Relaxed structures: amorphous Sn67Ga19Zn14 oxide

A learned potential made each cell by melting and quenching, and DFT then relaxed it at 0 K.

A cell of the glass, with its volume free (Ga6O62Sn24Zn5), relaxed in r2SCAN+rVV10:
97
Lattice="10.6629 0 0 0 10.6629 0 0 0 10.6629" pbc="T T T"
O 6.063 4.56 0.002
O 1.826 1.534 0.086
Sn 6.309 0.121 0.236
O 10.032 0.771 0.342
O 7.543 2.024 0.362
Zn 5.332 6.573 0.373
Sn 8.199 7.536 0.368
O 7.943 9.53 0.74
Sn 2.214 7.9 0.943
Sn 4.509 3.774 0.966
Sn 10.029 5.067 1.128
O 1.227 4.583 1.523
Sn 1.094 0.491 1.586
O 4.057 5.613 1.633
O 6.761 7.083 1.714
O 0.602 9.204 1.699
O 9.575 6.906 1.928
Ga 7.542 2.762 2.028
O 6.081 0.186 2.236
O 3.378 2.794 2.344
O 8.956 3.909 2.447
O 3.915 8.298 2.397
O 2.779 0.158 2.544
O 5.901 3.396 2.57
O 1.663 7.012 2.699
O 0.535 1.971 2.867
Ga 1.711 3.503 2.888
O 8.366 1.492 3.166
Sn 4.419 10.09 3.238
Sn 10.572 8.091 3.273
Sn 3.711 6.532 3.397
Sn 7.016 7.455 3.615
O 8.616 8.857 3.606
Sn 7.451 10.582 3.942
Sn 4.532 2.964 4.023
Sn 9.668 2.761 4.134
O 2.977 4.689 4.071
O 6.074 9.152 4.225
O 0.485 4.122 4.269
O 5.491 6.346 4.266
O 5.346 1.085 4.416
O 0.575 9.501 4.602
O 8.154 6.294 4.741
O 10.65 6.827 4.969
O 3.063 1.973 5.077
O 2.728 7.147 5.159
Sn 1.493 5.545 5.318
O 3.763 9.829 5.259
O 8.156 3.228 5.424
Zn 7.038 4.87 5.389
O 5.408 3.838 5.553
O 8.415 0.228 5.713
O 10.541 1.914 5.776
Sn 2.077 8.959 5.881
Sn 4.395 0.79 6.333
Sn 9.168 7.032 6.407
Sn 10.257 10.593 6.4
Sn 1.708 2.419 6.466
O 1.595 0.171 6.627
O 1.847 4.385 6.812
O 7.614 8.23 6.847
O 6.287 0.942 6.886
Ga 7.615 2.305 6.976
O 10.448 8.648 6.995
Ga 4.802 4.086 7.312
O 7.8 5.644 7.295
O 3.785 2.539 7.464
Zn 6.88 9.884 7.534
O 4.714 5.822 7.692
O 2.332 8.105 7.694
O 5.216 8.696 7.734
O 10.416 6.194 7.795
Sn 6.29 6.975 7.841
O 6.385 3.356 8.006
O 3.711 0.18 8.214
O 9.97 0.309 8.395
O 1.426 2.247 8.401
O 8.83 2.831 8.385
Zn 9.172 4.844 8.67
Sn 0.606 7.822 8.808
Sn 3.738 8.961 9.075
O 7.386 0.088 9.191
Sn 3.243 1.806 9.384
Sn 10.432 2.016 9.459
O 6.633 7.382 9.743
O 9.539 8.388 9.687
Ga 6.665 3.07 9.762
Ga 9.052 10.183 9.935
O 3.318 3.802 9.971
O 1.811 9.171 10.002
O 10.563 3.93 10.056
Zn 1.752 4.79 10.181
O 3.677 7.321 10.29
O 5.071 1.95 10.401
O 8.68 5.643 10.45
O 1.007 6.583 10.414
O 4.596 9.887 10.64

A cell of the glass, with its volume free (Ga8O65Sn24Zn5), relaxed in r2SCAN+rVV10:
102
Lattice="10.762 0 0 0 10.762 0 0 0 10.762" pbc="T T T"
O 3.675 6.747 0.006
Ga 4.559 2.636 0.081
O 0.899 7.152 0.195
Sn 8.783 4.034 0.383
Ga 7.863 6.875 0.373
O 0.854 10.126 0.38
O 0.181 1.944 0.708
O 5.262 4.246 0.837
O 10.662 4.639 0.756
O 6.143 9.63 0.914
O 2.854 2.28 1.181
Sn 9.585 0.649 1.427
O 8.308 2.392 1.423
O 8.593 8.147 1.43
O 3.128 8.832 1.378
O 7.694 5.273 1.508
Sn 2.399 6.906 1.622
Sn 1.172 3.425 1.698
O 2.468 4.896 1.692
O 5.231 1.735 1.783
Zn 1.734 9.928 2.385
Zn 4.382 4.718 2.531
O 7.892 0.192 2.594
Sn 7.145 9.02 2.616
Zn 9.818 7.388 2.769
O 10.559 10.379 2.815
Ga 3.729 1.923 2.886
Sn 6.868 1.966 2.903
O 0.987 7.644 2.972
O 3.74 6.416 3.147
O 6.435 6.991 3.189
O 2.826 0.483 3.485
O 0.771 2.879 3.529
O 5.946 3.942 3.593
Sn 7.473 5.269 3.583
O 9.437 5.623 3.589
O 5.596 9.414 3.841
O 8.584 8.513 4.006
O 8.213 2.848 4.08
O 3.169 8.808 4.191
O 3.469 3.271 4.281
O 5.326 1.446 4.395
Sn 4.79 7.541 4.366
Sn 9.676 10.006 4.685
Sn 4.131 10.492 4.85
Sn 1.514 7.71 4.936
O 1.096 5.41 5.007
Sn 1.632 3.481 5.221
O 7.809 0.118 5.336
O 10.379 1.005 5.314
O 0.808 9.568 5.278
O 7.831 5.489 5.65
Sn 9.9 5.455 5.603
Sn 5.191 3.113 5.656
Sn 8.643 1.966 5.826
O 10.413 7.388 5.766
O 3.161 7.184 5.915
O 5.999 7.721 5.938
O 5.091 5.072 6.081
O 10.013 3.55 6.241
Ga 1.038 0.343 6.485
O 2.842 10.595 6.461
O 6.968 2.749 6.648
O 5.27 10.24 6.574
Sn 7.086 9.391 6.671
O 1.491 2.172 6.802
O 9.225 9.409 6.769
O 2.64 4.314 6.892
Sn 6.504 6.077 7.139
O 4.306 2.099 7.194
Sn 3.111 6.089 7.49
Ga 9.548 7.625 7.505
O 9.433 1.498 7.701
O 9.951 5.781 7.729
O 7.671 7.619 7.753
Sn 3.999 0.089 8.084
Ga 10.224 3.134 8.119
Ga 2.814 2.931 8.162
O 4.771 6.666 8.328
O 0.692 10.521 8.305
O 7.456 10.45 8.384
O 1.556 6.859 8.479
Zn 6.95 2.897 8.596
Sn 9.446 10.457 8.612
O 6.574 4.832 8.767
O 0.902 3.849 9.017
O 10.028 8.471 9.131
O 3.064 9.167 9.185
O 3.018 1.388 9.327
O 8.792 3.227 9.362
O 5.25 10.021 9.409
O 3.823 3.91 9.469
Sn 0.216 5.711 9.604
Sn 1.202 8.777 9.671
O 6.032 1.819 9.936
Sn 5.085 5.468 10.026
O 9.005 5.895 10.114
Ga 6.753 0.08 10.178
O 8.694 0.084 10.505
Zn 1.698 0.987 10.611
O 6.166 7.162 10.559
Sn 4.57 8.616 10.684

A cell of the glass, with its volume free (Ga6O62Sn24Zn5), relaxed in r2SCAN+rVV10:
97
Lattice="10.5597 0 0 0 10.5597 0 0 0 10.5597" pbc="T T T"
Sn 3.05 8.466 0.135
Sn 1.124 4.098 0.189
O 5.247 1.262 0.27
O 7.798 2.905 0.386
O 8.401 5.737 0.448
Sn 1.565 0.709 0.487
O 3.05 4.63 0.57
O 8.535 0.377 0.683
O 7.485 8.351 0.757
Sn 6.762 4.565 0.856
O 0.091 2.047 1.097
Zn 6.933 1.409 1.286
O 2.563 6.943 1.369
O 4.512 9.068 1.43
O 5.496 6.236 1.451
O 1.763 9.464 1.49
Ga 4.381 0.34 1.678
O 5.143 3.559 1.663
O 10.212 7.935 1.762
O 0.112 4.658 1.896
O 2.834 1.346 1.959
Sn 8.783 9.43 1.996
Sn 6.08 8.058 2.132
Sn 9.217 6.209 2.245
Sn 3.903 5.186 2.376
O 6.844 10.093 2.624
Zn 9.498 1.843 2.68
O 7.726 4.891 2.653
Sn 1.488 7.799 2.805
O 7.6 2.136 3.117
O 2.571 3.818 3.23
O 8.04 7.762 3.201
O 9.778 10.535 3.417
O 4.738 0.864 3.472
O 0.059 6.299 3.743
O 0.647 2.26 3.847
O 3.147 6.507 3.784
Sn 3.038 1.941 3.932
Sn 0.652 4.3 3.898
O 5.116 4.734 4.031
Ga 6.541 0.815 4.061
O 5.467 7.899 4.053
Sn 7.133 3.972 4.339
O 1.145 8.483 4.599
O 9.233 3.997 4.793
O 2.163 0.34 4.862
O 7.034 5.902 5.137
Sn 7.225 8.069 5.09
Sn 0.18 0.78 5.167
O 6.14 2.37 5.152
Sn 4.639 6.3 5.265
O 7.023 10.073 5.389
O 8.894 1.419 5.704
O 1.288 4.966 5.659
Zn 10.508 6.773 5.652
O 3.424 2.735 5.817
Sn 2.222 9.168 6.117
O 8.753 7.517 6.202
O 3.291 7.387 6.548
O 5.861 7.549 6.595
O 0.596 2.436 6.658
Ga 2.037 3.635 6.734
Sn 9.307 3.252 6.762
O 7.316 3.907 6.779
Ga 7.764 5.886 6.847
O 0.526 10.121 6.773
Sn 5.259 2.98 6.887
O 4.823 4.986 6.891
Sn 7.729 0.474 7.058
O 0.781 7.595 7.171
O 3.68 9.918 7.276
O 9.539 5.218 7.356
O 5.986 1.162 7.569
Ga 4.688 8.405 7.732
O 8.506 9.645 8.13
O 8.642 1.924 8.21
O 2.421 4.597 8.237
Sn 2.091 6.542 8.309
O 4.117 2.315 8.497
Sn 10.47 9.135 8.473
Zn 5.395 5.795 8.623
O 7.336 6.344 8.606
Ga 4.639 0.434 8.816
O 5.692 9.37 8.963
O 3.975 7.163 9.144
O 1.725 8.41 9.213
Sn 9.397 5.812 9.294
Zn 7.462 8.42 9.359
O 9.443 7.788 9.473
O 0.173 0.284 9.615
O 10.067 3.729 9.565
O 5.661 4.282 9.724
O 0.804 5.922 9.853
Sn 9.319 1.87 10.076
O 3.241 10.445 10.09
O 2.169 2.453 10.161
Sn 4.163 3.062 10.397

A cell of the glass, with its volume free (Ga8O65Sn24Zn5), relaxed in r2SCAN+rVV10:
102
Lattice="10.7695 0 0 0 10.7695 0 0 0 10.7695" pbc="T T T"
O 6.232 1.828 0.078
Ga 0.989 9.653 0.102
O 0.594 0.703 0.385
O 0.277 6.218 0.47
O 7.138 4.449 0.562
Sn 4.072 8.146 0.575
Sn 1.772 2.422 0.683
O 2.528 4.376 0.87
Zn 10.043 4.458 0.892
O 8.267 10.497 0.971
O 5.318 9.72 1.213
O 5.29 6.569 1.267
Sn 9.601 1.223 1.373
Zn 9.038 8.735 1.399
O 2.76 6.957 1.595
O 0.24 8.836 1.628
Ga 3.909 5.338 1.69
Sn 7.248 6.189 1.657
Sn 6.526 2.975 1.831
O 4.613 3.484 1.861
O 0.164 2.93 2.013
O 2.842 1.497 2.103
O 9.103 5.605 2.155
O 2.984 9.394 2.231
O 7.602 7.976 2.515
O 8.221 2.195 2.631
O 5.934 1.184 2.839
Sn 1.607 8.065 2.942
Sn 4.419 10.588 2.878
O 10.414 0.666 3.115
O 6.643 4.725 3.109
Sn 3.485 2.774 3.502
O 3.715 5.108 3.547
O 0.868 6.181 3.464
Ga 9.826 5.818 3.831
Ga 7.476 1.047 4.007
Sn 0.085 2.5 4.12
O 5.428 9.461 4.235
O 8.203 10.095 4.263
O 3.69 0.886 4.44
O 1.828 3.545 4.436
Sn 7.167 8.344 4.418
O 0.471 8.801 4.422
O 9.714 4.112 4.596
O 5.618 7.011 4.626
Sn 5.452 5.026 4.749
O 2.871 7.694 4.693
O 8.736 6.976 4.839
Sn 10.14 10.388 4.842
O 4.804 3.119 4.91
Sn 2.319 5.68 4.877
O 9.223 1.711 5.216
O 0.874 0.934 5.313
O 6.799 1.681 5.594
Ga 4.46 8.343 5.55
O 6.954 4.824 6.031
Sn 4.777 1.317 6.134
Sn 8.24 3.265 6.089
O 0.931 6.304 6.12
O 3.951 5.335 6.181
Zn 0.948 8.274 6.342
Ga 8.095 6.433 6.526
O 6.98 8.074 6.508
O 10.199 9.623 6.67
O 4.706 10.072 6.654
O 9.159 4.993 6.982
Ga 1.276 0.474 7.07
O 2.9 1.418 7.149
Ga 0.167 5.212 7.344
O 0.405 3.389 7.434
O 4.141 7.71 7.378
O 1.972 9.556 7.474
O 5.338 2.492 7.603
Zn 2.276 2.97 7.976
O 8.105 2.889 8.135
O 8.827 7.412 8.094
Sn 4.339 5.811 8.179
O 10.708 0.92 8.366
O 6.436 6.13 8.385
Sn 3.783 9.508 8.393
Zn 9.577 10.045 8.439
O 2.663 4.732 8.453
Sn 7.009 8.124 8.57
O 0.628 6.396 8.679
Sn 10.013 2.701 8.983
O 7.654 9.987 9.003
O 4.904 0.214 9.347
Sn 7.256 4.434 9.302
Sn 4.772 2.223 9.442
O 5.231 4.226 9.464
O 9.159 4.928 9.68
O 5.384 8.569 9.655
O 2.856 2.104 9.813
Sn 9.815 6.96 9.813
O 10.393 8.939 9.83
O 3.529 6.634 9.907
O 0.632 3.597 10.184
Sn 1.812 5.532 10.15
O 2.73 9.282 10.223
Sn 6.533 10.568 10.6
O 8.999 2.375 10.663
O 8.032 7.388 10.764

A cell of the glass, with its volume free (Ga6O62Sn24Zn5), relaxed in r2SCAN+rVV10:
97
Lattice="10.697 0 0 0 10.697 0 0 0 10.697" pbc="T T T"
Sn 3.744 3.145 0.344
O 1.53 8.292 0.315
O 9.896 10.689 0.294
Sn 6.672 0.972 0.45
O 7.325 9.778 0.559
O 1.665 0.362 0.762
O 5.573 3.903 0.821
O 7.287 5.689 0.906
O 7.916 2.419 0.951
Zn 0.98 4.919 1.063
Zn 5.977 8.574 1.158
O 2.807 4.56 1.378
Sn 8.818 6.918 1.407
Sn 0.519 9.514 1.524
O 0.212 2.686 1.698
O 9.828 5.227 1.682
O 4.74 7.133 1.761
O 3.994 9.882 1.79
O 3.325 2.104 2.233
Sn 5.732 5.414 2.188
O 6.06 0.968 2.35
O 9.809 8.377 2.346
O 7.347 7.856 2.487
Zn 1.496 1.499 2.66
O 0.261 0.095 3.067
Ga 4.353 0.61 3.112
Sn 3.711 8.253 3.079
Ga 2.852 3.798 3.189
Sn 9.978 3.843 3.238
O 1.773 8.64 3.159
O 1.167 4.568 3.426
O 8.448 0.285 3.495
O 4.544 4.445 3.456
O 7.967 3.416 3.794
Sn 8.313 9.068 3.803
O 6.478 5.895 4.023
Sn 7.144 1.602 4.083
O 4.828 9.568 4.104
O 2.693 0.476 4.384
O 9.354 5.475 4.406
O 5.198 1.698 4.505
O 3.679 6.872 4.507
Sn 1.012 9.888 4.655
O 10.586 2.703 4.827
O 9.994 8.572 4.925
O 2.873 3.193 5.001
Ga 4.9 5.354 5.038
Ga 7.687 4.909 5.147
Zn 1.268 4.101 5.547
O 7.267 9.045 5.456
O 1.144 6.135 5.727
Sn 9.989 6.794 5.773
Ga 5.572 9.496 5.823
Sn 3.731 1.573 5.884
O 10.683 0.217 6.099
O 7.776 1.537 6.098
O 6.187 4.389 6.144
O 8.033 6.473 6.317
Sn 2.745 7.146 6.291
O 1.791 8.989 6.288
Sn 9.708 1.969 6.497
O 3.898 5.492 6.642
O 5.135 0.295 6.81
O 4.526 8.226 6.767
O 9.197 3.856 6.968
O 2.224 1.379 7.218
O 4.285 2.756 7.42
O 1.163 3.942 7.541
Zn 6.522 1.448 7.704
O 10.136 6.686 7.831
Sn 1.143 10.497 7.754
Sn 5.182 4.482 7.946
Sn 7.75 6.908 8.221
Ga 2.559 3.002 8.282
O 2.484 7.184 8.379
O 7.457 8.797 8.39
O 10.497 1.254 8.47
Sn 10.238 4.633 8.515
O 10.542 9.237 8.64
O 5.753 6.423 8.664
Sn 4.324 7.962 8.697
O 2.758 9.848 8.842
O 6.529 3.281 8.874
O 8.378 5.368 9.234
O 7.541 0.757 9.257
O 3.695 4.263 9.333
Sn 0.633 7.517 9.404
Sn 8.663 9.756 9.66
O 9.638 3.339 9.938
O 1.998 2.424 10.008
O 0.613 5.61 9.963
O 4.85 8.984 10.226
O 9.282 7.785 10.335
O 4.671 1.286 10.514
Sn 0.072 1.787 10.526
Sn 7.595 3.941 10.451
Sn 3.373 10.394 10.632

A cell of the glass, with its volume free (Ga6O62Sn24Zn5), relaxed in r2SCAN+rVV10:
97
Lattice="10.5541 0 0 0 10.5541 0 0 0 10.5541" pbc="T T T"
O 7.174 7.244 0.077
Sn 3.012 5.132 0.194
O 1.593 6.639 0.406
O 4.092 3.387 0.519
Sn 8.361 3.428 0.476
Zn 3.427 9.774 0.548
Sn 2.381 2.097 0.746
O 9.191 5.299 0.723
O 9.737 7.851 0.859
O 1.573 3.904 0.978
Ga 5.436 7.816 1.039
O 6.999 1.888 1.082
Ga 7.705 0.179 1.246
Sn 0.041 9.721 1.193
O 0.871 1.081 1.731
Sn 8.163 6.796 1.795
O 3.772 8.389 1.856
O 6.769 9.264 1.907
O 9.425 3.049 2.032
O 3.571 5.718 1.998
O 3.585 1.136 2.141
Zn 0.17 4.544 2.181
O 6.134 6.549 2.276
Sn 2.165 7.211 2.44
O 9.099 0.029 2.568
O 1.252 9.008 2.63
O 6.171 3.528 2.859
Ga 5.051 5.141 3.01
O 8.48 5.317 3.248
O 0.424 6.176 3.185
Sn 10.144 1.719 3.293
Sn 4.847 1.996 3.52
O 8.598 7.859 3.46
Zn 2.317 10.366 3.589
O 3.809 3.742 3.712
O 0.827 3.339 3.809
O 6.374 0.604 3.941
Sn 7.244 9.269 3.876
O 2.74 6.435 4.269
Sn 7.502 3.99 4.403
O 8.535 2.222 4.476
O 0.644 0.581 4.571
O 3.708 0.822 4.694
Sn 2.217 4.476 4.654
O 5.949 5.38 4.708
Sn 9.541 6.378 4.708
O 5.676 8.563 5.011
O 2.578 8.983 5.168
O 8.372 9.988 5.426
O 6.021 2.8 5.484
O 0.051 7.81 5.683
Sn 7.273 1.147 5.751
O 8.843 4.73 5.757
Ga 2.026 7.31 5.897
Sn 4.164 9.853 5.922
O 7.999 7.263 5.999
Sn 6.006 6.802 6.086
O 1.263 5.456 6.159
Sn 0.831 1.142 6.412
O 3.155 3.591 6.372
O 4.013 6.76 6.462
O 5.772 0.209 6.789
Ga 4.984 3.675 6.807
O 0.356 2.954 6.87
Sn 9.185 8.654 6.885
O 2.567 0.515 7.105
O 8.253 2.009 7.221
O 5.986 5.095 7.422
O 10.341 10.485 7.613
Zn 9.178 4.028 7.657
Sn 1.692 4.185 7.779
O 1.967 7.68 7.824
O 4.108 9.228 7.899
O 6.062 7.571 8.049
O 7.926 9.632 8.102
O 4.833 2.543 8.267
Ga 3.289 1.513 8.426
Sn 3.81 7.208 8.385
O 10.043 8.068 8.618
Sn 5.987 9.628 8.581
O 3.131 5.196 8.731
O 8.505 5.676 8.658
Zn 1.14 9.175 8.671
Sn 8.725 0.855 8.779
O 0.28 4.903 8.893
O 1.967 2.549 9.162
Sn 6.643 5.911 9.219
O 6.691 0.803 9.423
O 9.258 2.661 9.475
Sn 10.136 6.491 9.819
O 3.847 0.949 10.12
O 4.686 6.468 10.113
Sn 5.533 2.3 10.191
O 6.647 4.062 10.172
O 5.133 9.133 10.296
O 1.558 9.858 10.38
O 9.1 10.517 10.545
